Relaxed structures from a DFT study of benzotriazole adsorbed on amorphous SiO2 with 4.1 F per nm²

They can include metastable forms and reference structures, such as a clean host or a free molecule. Learned potentials proposed many of the starting structures, and made any amorphous part.

A slab (C6F6H11N3O54Si29), relaxed in r2SCAN+rVV10 with the first 34 atoms held:
109
Lattice="12.0481 0 0 -0.1842 12.0409 0 0 0 31" pbc="T T F"
H 6.495 8.504 5
H 1.397 2.37 5.221
H 5.891 4.253 5.189
H 11.44 11.547 5.236
O 0.269 11.591 5.618
O 0.771 2.226 5.933
O 8.161 3.645 6.092
H 10.633 4.226 6.212
Si 6.606 3.958 6.436
Si 6.571 8.685 6.449
Si 0.771 0.764 6.654
O 7.192 10.182 6.744
H 2.94 4.14 6.884
Si 9.444 3.98 7.027
O 5.941 2.668 7.147
O 7.549 7.546 7.092
O 5.076 8.57 7.086
O 2.237 0.405 7.21
O 6.488 5.182 7.481
O 9.145 0.083 7.704
O 11.695 0.874 7.784
O 9.067 5.368 7.81
O 3.884 10.753 7.875
O 9.703 2.679 7.951
Si 7.654 6.183 7.968
Si 7.948 10.878 8
Si 3.326 0.06 8.346
Si 10.2 1.178 8.301
Si 4.285 9.267 8.312
O 8.806 9.659 8.647
O 2.967 8.441 8.835
O 6.863 11.426 9.101
O 5.329 9.28 9.562
O 2.308 11.819 9.685
Si 3.014 4.3 8.322
O 3.018 5.894 8.466
O 4.472 1.162 8.66
Si 5.354 2.517 8.655
O 4.38 3.748 8.99
O 1.799 3.561 9.1
O 7.322 6.453 9.524
Si 2.839 7.021 9.582
O 6.547 2.627 9.759
O 10.357 1.116 9.906
Si 9.188 9.494 10.223
O 1.409 6.748 10.296
O 10.661 10.049 10.51
Si 1.331 3.318 10.635
O 11.755 3.305 10.551
O 4.126 7.043 10.588
O 9.055 3.205 10.743
O 9.015 7.978 10.737
Si 7.106 11.51 10.706
Si 10.473 2.399 10.901
Si 4.971 8.399 10.925
Si 7.62 2.465 10.952
Si 7.674 7.094 10.956
Si 2.01 0.293 11.136
O 7.961 0.889 11.056
O 8.147 10.362 11.099
O 1.966 1.921 11.19
O 0.33 11.815 11.391
O 6.412 7.954 11.519
O 1.808 4.564 11.568
O 5.853 11.381 11.729
Si 1.279 6.095 11.802
Si 11.382 10.639 11.832
O 4.026 9.279 11.891
O 8.015 5.954 12.046
O 2.779 11.636 12.245
O 10.72 1.883 12.406
O 7.08 2.86 12.435
O 0.131 9.384 12.449
O 11.84 5.984 12.473
O 1.956 7.33 12.628
O 10.308 11.317 12.863
Si 3.37 10.302 12.963
Si 10.229 0.766 13.449
Si 1.14 8.514 13.375
Si 5.897 11.419 13.367
Si 8.606 5.715 13.511
F 9.191 4.252 13.595
Si 7.341 1.981 13.78
O 6.172 0.885 13.91
O 8.716 1.143 13.852
O 9.79 6.725 13.914
O 2.258 9.564 13.885
F 7.135 10.586 13.866
O 4.556 10.77 13.95
Si 11.39 6.445 13.973
H 0.658 2.893 14.243
N 2.49 5.091 14.22
N 3.614 5.691 14.446
O 0.164 7.762 14.444
F 7.44 5.832 14.562
C 1.641 2.76 14.675
C 2.567 3.805 14.699
F 11.083 0.896 14.764
F 7.224 2.956 15.007
F 11.609 5.289 15.013
N 4.437 4.836 15.085
C 2.034 1.563 15.242
H 1.347 0.728 15.252
C 3.837 3.63 15.275
H 5.383 5.125 15.284
C 3.302 1.407 15.836
C 4.225 2.432 15.876
H 3.558 0.45 16.275
H 5.195 2.308 16.336

A slab (C6F6H11N3O54Si29), relaxed in r2SCAN+rVV10 with the first 34 atoms held:
109
Lattice="12.0481 0 0 -0.1842 12.0409 0 0 0 31" pbc="T T F"
H 6.495 8.504 5
H 1.397 2.37 5.221
H 5.891 4.253 5.189
H 11.44 11.547 5.236
O 0.269 11.591 5.618
O 0.771 2.226 5.933
O 8.161 3.645 6.092
H 10.633 4.226 6.212
Si 6.606 3.958 6.436
Si 6.571 8.685 6.449
Si 0.771 0.764 6.654
O 7.192 10.182 6.744
H 2.94 4.14 6.884
Si 9.444 3.98 7.027
O 5.941 2.668 7.147
O 7.549 7.546 7.092
O 5.076 8.57 7.086
O 2.237 0.405 7.21
O 6.488 5.182 7.481
O 9.145 0.083 7.704
O 11.695 0.874 7.784
O 9.067 5.368 7.81
O 3.884 10.753 7.875
O 9.703 2.679 7.951
Si 7.654 6.183 7.968
Si 7.948 10.878 8
Si 3.326 0.06 8.346
Si 10.2 1.178 8.301
Si 4.285 9.267 8.312
O 8.806 9.659 8.647
O 2.967 8.441 8.835
O 6.863 11.426 9.101
O 5.329 9.28 9.562
O 2.308 11.819 9.685
Si 3.021 4.296 8.325
O 3.007 5.894 8.464
O 4.463 1.175 8.655
Si 5.366 2.519 8.671
O 4.412 3.783 8.964
O 1.819 3.586 9.144
O 7.297 6.439 9.525
Si 2.831 7.024 9.568
O 6.562 2.625 9.777
O 10.344 1.095 9.9
Si 9.17 9.467 10.223
O 1.39 6.793 10.275
O 11.707 3.313 10.506
O 10.652 9.985 10.508
Si 1.277 3.307 10.649
O 4.123 7.03 10.578
O 8.994 7.949 10.735
Si 7.095 11.491 10.711
O 9.042 3.18 10.753
Si 10.457 2.375 10.898
Si 4.966 8.402 10.918
Si 7.615 2.432 10.992
Si 7.66 7.066 10.963
Si 1.977 0.276 11.129
O 7.961 0.857 11.064
O 8.129 10.331 11.098
O 1.852 1.894 11.186
H 4.831 5.037 11.259
O 0.302 11.77 11.322
O 6.389 7.924 11.524
O 1.674 4.57 11.622
Si 1.156 6.109 11.736
O 5.841 11.359 11.733
Si 11.405 10.579 11.805
N 4.382 3.136 11.878
O 4 9.248 11.888
N 4.645 4.451 12.06
O 7.969 5.919 12.051
O 2.706 11.583 12.25
O 11.691 6.108 12.345
O 10.749 1.832 12.381
O 0.222 9.33 12.356
O 7.161 2.789 12.51
O 1.917 7.171 12.714
O 10.37 11.245 12.877
N 4.034 2.615 13.006
Si 3.344 10.28 12.963
C 4.43 4.807 13.354
Si 1.137 8.459 13.368
Si 5.899 11.367 13.377
Si 10.32 0.711 13.451
F 9.244 4.227 13.544
Si 8.563 5.649 13.517
H 4.805 6.935 13.608
Si 7.432 1.895 13.848
F 7.087 10.437 13.828
O 8.811 1.051 13.886
Si 11.303 6.478 13.895
O 9.707 6.707 13.939
O 2.279 9.47 13.89
O 4.527 10.759 13.94
O 6.272 0.79 13.986
C 4.044 3.598 13.962
C 4.5 6.004 14.066
O 0.077 7.784 14.405
F 7.419 5.696 14.576
F 11.243 0.859 14.713
F 11.689 5.271 14.823
F 7.35 2.853 15.082
C 3.719 3.547 15.32
C 4.167 5.939 15.404
H 3.424 2.615 15.785
C 3.784 4.731 16.024
H 4.21 6.842 16
H 3.535 4.744 17.078

A slab (C6F6H11N3O54Si29), relaxed in r2SCAN+rVV10 with the first 34 atoms held:
109
Lattice="12.0481 0 0 -0.1842 12.0409 0 0 0 31" pbc="T T F"
H 6.495 8.504 5
H 1.397 2.37 5.221
H 5.891 4.253 5.189
H 11.44 11.547 5.236
O 0.269 11.591 5.618
O 0.771 2.226 5.933
O 8.161 3.645 6.092
H 10.633 4.226 6.212
Si 6.606 3.958 6.436
Si 6.571 8.685 6.449
Si 0.771 0.764 6.654
O 7.192 10.182 6.744
H 2.94 4.14 6.884
Si 9.444 3.98 7.027
O 5.941 2.668 7.147
O 7.549 7.546 7.092
O 5.076 8.57 7.086
O 2.237 0.405 7.21
O 6.488 5.182 7.481
O 9.145 0.083 7.704
O 11.695 0.874 7.784
O 9.067 5.368 7.81
O 3.884 10.753 7.875
O 9.703 2.679 7.951
Si 7.654 6.183 7.968
Si 7.948 10.878 8
Si 3.326 0.06 8.346
Si 10.2 1.178 8.301
Si 4.285 9.267 8.312
O 8.806 9.659 8.647
O 2.967 8.441 8.835
O 6.863 11.426 9.101
O 5.329 9.28 9.562
O 2.308 11.819 9.685
Si 3.018 4.305 8.322
O 3.046 5.902 8.446
O 4.474 1.159 8.654
Si 5.356 2.513 8.661
O 4.376 3.741 8.99
O 1.787 3.628 9.124
O 7.314 6.45 9.525
Si 2.852 7.019 9.563
O 6.535 2.62 9.78
O 10.347 1.108 9.903
O 1.397 6.772 10.243
Si 9.176 9.484 10.226
O 11.72 3.316 10.524
O 10.649 10.032 10.52
Si 1.293 3.326 10.639
O 4.121 7.037 10.587
O 9.036 3.195 10.745
O 9.003 7.966 10.743
Si 7.096 11.502 10.71
Si 10.455 2.393 10.895
Si 4.965 8.398 10.921
Si 7.608 2.447 10.976
Si 7.662 7.084 10.961
Si 1.997 0.297 11.13
O 7.959 0.874 11.061
O 1.924 1.922 11.144
O 8.133 10.348 11.101
O 0.316 11.812 11.357
O 6.399 7.946 11.524
O 1.708 4.578 11.617
Si 1.184 6.117 11.717
O 5.844 11.374 11.733
Si 11.398 10.625 11.822
O 4.006 9.266 11.882
O 7.975 5.941 12.058
O 2.743 11.613 12.243
O 11.725 6.087 12.35
O 10.729 1.87 12.389
O 0.19 9.364 12.384
O 7.102 2.825 12.473
O 1.92 7.218 12.667
O 10.358 11.296 12.892
H 5.423 5.095 12.953
Si 3.357 10.295 12.956
Si 1.142 8.483 13.355
Si 5.895 11.393 13.376
Si 10.275 0.759 13.455
N 3.626 2.955 13.474
Si 8.58 5.684 13.517
F 9.232 4.248 13.555
C 4.654 5.243 13.701
Si 7.371 1.943 13.819
F 7.11 10.508 13.847
O 8.759 1.107 13.867
Si 11.328 6.482 13.885
O 9.737 6.733 13.918
O 2.274 9.503 13.878
O 4.54 10.756 13.944
O 6.216 0.835 13.957
N 2.611 2.381 14.027
C 3.746 4.224 13.991
H 5.222 7.234 14.225
C 4.528 6.421 14.408
O 0.111 7.775 14.405
F 7.462 5.762 14.603
F 11.171 0.935 14.74
F 11.664 5.27 14.838
N 2.049 3.24 14.911
C 2.725 4.419 14.94
F 7.284 2.909 15.047
H 1.215 2.96 15.402
C 3.525 6.593 15.381
C 2.599 5.605 15.664
H 3.473 7.533 15.917
H 1.823 5.75 16.403

A slab (C6F6H11N3O54Si29), relaxed in r2SCAN+rVV10 with the first 34 atoms held:
109
Lattice="12.0481 0 0 -0.1842 12.0409 0 0 0 31" pbc="T T F"
H 6.495 8.504 5
H 1.397 2.37 5.221
H 5.891 4.253 5.189
H 11.44 11.547 5.236
O 0.269 11.591 5.618
O 0.771 2.226 5.933
O 8.161 3.645 6.092
H 10.633 4.226 6.212
Si 6.606 3.958 6.436
Si 6.571 8.685 6.449
Si 0.771 0.764 6.654
O 7.192 10.182 6.744
H 2.94 4.14 6.884
Si 9.444 3.98 7.027
O 5.941 2.668 7.147
O 7.549 7.546 7.092
O 5.076 8.57 7.086
O 2.237 0.405 7.21
O 6.488 5.182 7.481
O 9.145 0.083 7.704
O 11.695 0.874 7.784
O 9.067 5.368 7.81
O 3.884 10.753 7.875
O 9.703 2.679 7.951
Si 7.654 6.183 7.968
Si 7.948 10.878 8
Si 3.326 0.06 8.346
Si 10.2 1.178 8.301
Si 4.285 9.267 8.312
O 8.806 9.659 8.647
O 2.967 8.441 8.835
O 6.863 11.426 9.101
O 5.329 9.28 9.562
O 2.308 11.819 9.685
Si 3.014 4.292 8.33
O 2.991 5.889 8.481
O 4.472 1.161 8.656
Si 5.363 2.514 8.669
O 4.39 3.752 8.963
O 1.807 3.582 9.15
O 7.302 6.453 9.52
Si 2.833 7.026 9.58
O 6.544 2.604 9.79
O 10.347 1.095 9.901
Si 9.168 9.472 10.224
O 1.392 6.815 10.301
O 11.718 3.301 10.539
O 10.653 9.987 10.509
O 4.108 7.054 10.596
O 9.043 3.188 10.734
Si 1.289 3.315 10.662
O 8.984 7.959 10.746
Si 7.099 11.502 10.709
Si 10.451 2.375 10.9
Si 4.962 8.408 10.916
Si 7.614 2.446 10.993
Si 7.653 7.064 10.961
Si 1.978 0.286 11.123
O 7.962 0.866 11.073
O 8.133 10.343 11.099
O 1.886 1.906 11.213
O 0.302 11.783 11.325
O 6.376 7.911 11.541
O 1.684 4.581 11.631
O 5.843 11.36 11.73
Si 1.17 6.119 11.755
Si 11.41 10.583 11.802
N 4.897 4.349 11.939
O 4.009 9.268 11.895
O 7.99 5.925 12.049
N 4.366 3.216 12.264
O 0.242 9.338 12.344
O 2.71 11.608 12.259
O 10.713 1.83 12.389
O 11.705 6.12 12.37
O 7.215 2.802 12.526
O 1.933 7.172 12.751
H 5.09 6.151 12.87
O 10.377 11.239 12.883
N 4.727 5.216 12.958
Si 3.348 10.293 12.963
Si 1.143 8.472 13.372
Si 5.898 11.385 13.371
Si 10.311 0.702 13.46
C 3.826 3.332 13.524
Si 8.556 5.678 13.526
F 9.224 4.254 13.608
F 7.086 10.467 13.844
O 8.803 1.023 13.923
Si 7.442 1.897 13.854
Si 11.302 6.502 13.912
O 2.281 9.49 13.894
O 4.523 10.789 13.942
O 6.247 0.822 13.954
H 2.947 1.407 13.973
C 4.054 4.641 13.984
O 9.704 6.73 13.953
C 3.118 2.42 14.312
O 0.074 7.815 14.412
F 7.373 5.768 14.548
F 11.252 0.858 14.711
F 11.683 5.307 14.859
F 7.349 2.845 15.098
C 3.593 5.097 15.219
C 2.651 2.866 15.531
H 3.776 6.107 15.564
C 2.885 4.184 15.975
H 2.087 2.194 16.164
H 2.493 4.487 16.938
